Relaxed structures: P-3m1 BaMg2Bi2(0001) on Pmc21 ScAlN2(010) [wurtzite (10-10)]

4 cells of BaMg2Bi2(0001) on 5 of ScAlN2(010), with [11-20] along [001]; the film is strained by +1.5% and −1.4% in the plane and +0.0% along its normal. The learned potential PET-MAD placed the film on the substrate, for up to three pairs of terminations. DFT then relaxed up to 6 Å on each side of the interface, with the rest of the substrate held and the rest of the film rigid, and the same atoms of each slab alone.

The interface (40 Al, 12 Ba, 24 Bi, 24 Mg, 80 N and 40 Sc atoms), relaxed in r2SCAN+rVV10:
220
Lattice="0 4.9339 0 -16.6087 0 0 0 0 60.48" pbc="T T F"
N -13.293 2.862 7.203
N -9.972 2.862 7.203
N -6.65 2.862 7.203
N -3.328 2.862 7.203
N -0.006 2.862 7.203
Sc -13.293 4.903 7.178
Sc -9.971 4.903 7.178
Sc -6.649 4.903 7.178
Sc -3.328 4.903 7.178
Sc -0.006 4.903 7.178
Al -14.954 2.433 8.04
Al -11.633 2.433 8.04
Al -8.311 2.433 8.04
Al -4.989 2.433 8.04
Al -1.667 2.433 8.04
N -14.954 0.511 8.184
N -11.633 0.511 8.184
N -8.311 0.511 8.184
N -4.989 0.511 8.184
N -1.667 0.511 8.184
N -14.953 2.97 9.854
N -11.631 2.97 9.854
N -8.31 2.97 9.854
N -4.988 2.97 9.854
N -1.666 2.97 9.854
Al -14.953 4.844 9.974
Al -11.631 4.844 9.974
Al -8.309 4.844 9.974
Al -4.988 4.844 9.974
Al -1.666 4.844 9.974
N -13.291 0.309 10.879
N -9.97 0.309 10.879
N -6.648 0.309 10.879
N -3.326 0.309 10.879
N -0.005 0.309 10.879
Sc -13.291 2.473 10.926
Sc -9.969 2.473 10.926
Sc -6.647 2.473 10.926
Sc -3.325 2.473 10.926
Sc -0.004 2.473 10.926
Sc -13.287 0.003 12.995
Sc -9.965 0.003 12.995
Sc -6.644 0.003 12.995
Sc -3.322 0.003 12.995
Sc 0 0.003 12.995
N -13.287 2.775 13.043
N -9.965 2.775 13.043
N -6.644 2.775 13.043
N -3.322 2.775 13.043
N 0 2.775 13.043
Al -14.948 2.375 13.97
Al -11.626 2.375 13.97
Al -8.304 2.375 13.97
Al -4.983 2.375 13.97
Al -1.661 2.375 13.97
N -14.948 0.497 14.089
N -11.626 0.497 14.089
N -8.304 0.497 14.089
N -4.983 0.497 14.089
N -1.661 0.497 14.089
N -14.948 2.964 15.742
N -11.626 2.964 15.742
N -8.304 2.964 15.742
N -4.983 2.964 15.742
N -1.661 2.964 15.742
Al -14.948 4.842 15.86
Al -11.626 4.842 15.86
Al -8.304 4.842 15.86
Al -4.983 4.842 15.86
Al -1.661 4.842 15.86
N -13.287 0.308 16.788
N -9.965 0.308 16.788
N -6.644 0.308 16.788
N -3.322 0.308 16.788
N 0 0.308 16.788
Sc -13.287 2.47 16.835
Sc -9.965 2.47 16.835
Sc -6.644 2.47 16.835
Sc -3.322 2.47 16.835
Sc 0 2.47 16.835
Sc -13.287 0.003 18.911
Sc -9.965 0.003 18.911
Sc -6.644 0.003 18.911
Sc -3.322 0.003 18.911
Sc 0 0.003 18.911
N -13.287 2.775 18.959
N -9.965 2.775 18.959
N -6.644 2.775 18.959
N -3.322 2.775 18.959
N 0 2.775 18.959
Al -14.948 2.375 19.886
Al -11.626 2.375 19.886
Al -8.304 2.375 19.886
Al -4.983 2.375 19.886
Al -1.661 2.375 19.886
N -14.948 0.497 20.005
N -11.626 0.497 20.005
N -8.304 0.497 20.005
N -4.983 0.497 20.005
N -1.661 0.497 20.005
N -14.948 2.964 21.657
N -11.626 2.964 21.657
N -8.304 2.964 21.657
N -4.983 2.964 21.657
N -1.661 2.964 21.657
Al -14.948 4.842 21.776
Al -11.626 4.842 21.776
Al -8.304 4.842 21.776
Al -4.983 4.842 21.776
Al -1.661 4.842 21.776
N -13.287 0.308 22.703
N -9.965 0.308 22.703
N -6.644 0.308 22.703
N -3.322 0.308 22.703
N 0 0.308 22.703
Sc -13.287 2.47 22.751
Sc -9.965 2.47 22.751
Sc -6.644 2.47 22.751
Sc -3.322 2.47 22.751
Sc 0 2.47 22.751
Sc -13.291 0.006 24.834
Sc -3.309 0.003 24.831
Sc -0.004 0.01 24.844
Sc -9.987 4.93 24.787
Sc -6.613 4.927 24.787
N -13.291 2.778 24.881
N -9.977 2.781 24.854
N -6.621 2.778 24.859
N -3.309 2.778 24.873
N -0.005 2.78 24.885
Al -8.305 2.369 25.748
N -8.298 0.495 25.781
Al -14.953 2.379 25.806
Al -11.62 2.374 25.8
Al -4.966 2.37 25.791
Al -1.663 2.378 25.819
N -14.949 0.497 25.938
N -11.626 0.495 25.911
N -4.971 0.492 25.908
N -1.665 0.495 25.952
N -8.307 2.955 27.522
Al -8.307 4.841 27.522
N -4.965 2.95 27.578
N -14.946 2.965 27.595
N -11.601 2.96 27.588
N -1.682 2.965 27.606
Al -5.038 4.85 27.684
Al -14.925 4.866 27.727
Al -11.539 4.864 27.698
Al -1.699 4.871 27.748
N -6.745 0.31 28.537
N -9.835 0.419 28.526
N -13.212 0.287 28.606
N -3.404 0.332 28.648
N -0.002 0.383 28.616
Sc -13.289 2.413 28.642
Sc -6.631 2.453 28.607
Sc -9.95 2.504 28.664
Sc -3.323 2.457 28.724
Sc -0.009 2.558 28.694
Mg -8.227 0.286 30.179
Mg -12.803 4.837 30.612
Mg -4.042 4.878 30.601
Mg -0.058 0.384 30.657
Bi -5.843 2.084 31.53
Bi -1.711 3.159 31.478
Bi -14.382 2.113 31.572
Bi -10.208 3.644 31.598
Ba -11.583 1.469 33.845
Ba -7.49 4.141 33.813
Ba -3.361 1.545 33.999
Ba -15.778 4.102 33.995
Bi -8.832 1.579 36.112
Bi -0.528 1.579 36.112
Bi -12.984 4.046 36.112
Bi -4.68 4.046 36.112
Mg -14.352 1.579 37.044
Mg -6.047 1.579 37.044
Mg -10.2 4.046 37.044
Mg -1.895 4.046 37.044
Mg -8.853 1.577 39.058
Mg -0.548 1.577 39.058
Mg -13.005 4.044 39.058
Mg -4.701 4.044 39.058
Bi -14.371 1.579 39.99
Bi -6.067 1.579 39.99
Bi -10.219 4.046 39.99
Bi -1.915 4.046 39.99
Ba -11.602 1.579 42.174
Ba -3.297 1.579 42.174
Ba -15.754 4.046 42.174
Ba -7.449 4.046 42.174
Bi -8.832 1.579 44.359
Bi -0.528 1.579 44.359
Bi -12.984 4.046 44.359
Bi -4.68 4.046 44.359
Mg -14.352 1.579 45.292
Mg -6.047 1.579 45.292
Mg -10.2 4.046 45.292
Mg -1.895 4.046 45.292
Mg -8.853 1.577 47.306
Mg -0.548 1.577 47.306
Mg -13.005 4.044 47.306
Mg -4.701 4.044 47.306
Bi -14.371 1.579 48.237
Bi -6.067 1.579 48.237
Bi -10.219 4.046 48.237
Bi -1.915 4.046 48.237
Ba -11.585 1.582 50.438
Ba -3.281 1.582 50.438
Ba -15.737 4.049 50.438
Ba -7.433 4.049 50.438
Bi -8.818 1.578 52.738
Bi -0.513 1.578 52.738
Bi -12.97 4.045 52.738
Bi -4.665 4.045 52.738
Mg -14.335 1.579 53.291
Mg -6.03 1.579 53.291
Mg -10.182 4.046 53.291
Mg -1.878 4.046 53.291

The strained slab of P-3m1 BaMg2Bi2(0001) alone (12 Ba, 24 Bi and 24 Mg atoms), relaxed in r2SCAN+rVV10:
60
Lattice="0 4.9339 0 -16.6087 0 0 0 0 35.84" pbc="T T F"
Mg -8.87 1.589 6.787
Mg -0.566 1.59 6.787
Mg -13.023 4.056 6.787
Mg -4.718 4.058 6.787
Bi -14.385 1.59 7.363
Bi -6.081 1.59 7.363
Bi -10.233 4.056 7.362
Bi -1.928 4.057 7.362
Ba -11.613 1.59 9.674
Ba -3.308 1.59 9.674
Ba -15.765 4.058 9.673
Ba -7.461 4.058 9.673
Bi -8.823 1.591 11.86
Bi -0.518 1.591 11.86
Bi -12.975 4.058 11.86
Bi -4.67 4.058 11.86
Mg -14.342 1.591 12.793
Mg -6.038 1.591 12.793
Mg -10.19 4.058 12.793
Mg -1.886 4.058 12.793
Mg -8.843 1.589 14.806
Mg -0.539 1.589 14.806
Mg -12.995 4.056 14.806
Mg -4.691 4.056 14.806
Bi -14.362 1.591 15.738
Bi -6.057 1.591 15.738
Bi -10.21 4.058 15.738
Bi -1.905 4.058 15.738
Ba -11.592 1.591 17.923
Ba -3.288 1.591 17.923
Ba -15.744 4.058 17.923
Ba -7.44 4.058 17.923
Bi -8.823 1.591 20.108
Bi -0.518 1.591 20.108
Bi -12.975 4.058 20.108
Bi -4.67 4.058 20.108
Mg -14.342 1.591 21.041
Mg -6.038 1.591 21.041
Mg -10.19 4.058 21.041
Mg -1.886 4.058 21.041
Mg -8.843 1.589 23.054
Mg -0.539 1.589 23.054
Mg -12.995 4.056 23.054
Mg -4.691 4.056 23.054
Bi -14.362 1.591 23.986
Bi -6.057 1.591 23.986
Bi -10.21 4.058 23.986
Bi -1.905 4.058 23.986
Ba -11.575 1.594 26.187
Ba -3.271 1.594 26.187
Ba -15.727 4.061 26.187
Ba -7.423 4.061 26.187
Bi -8.808 1.59 28.487
Bi -0.504 1.59 28.487
Bi -12.96 4.057 28.487
Bi -4.656 4.057 28.487
Mg -14.325 1.591 29.04
Mg -6.021 1.591 29.04
Mg -10.173 4.058 29.04
Mg -1.868 4.058 29.04
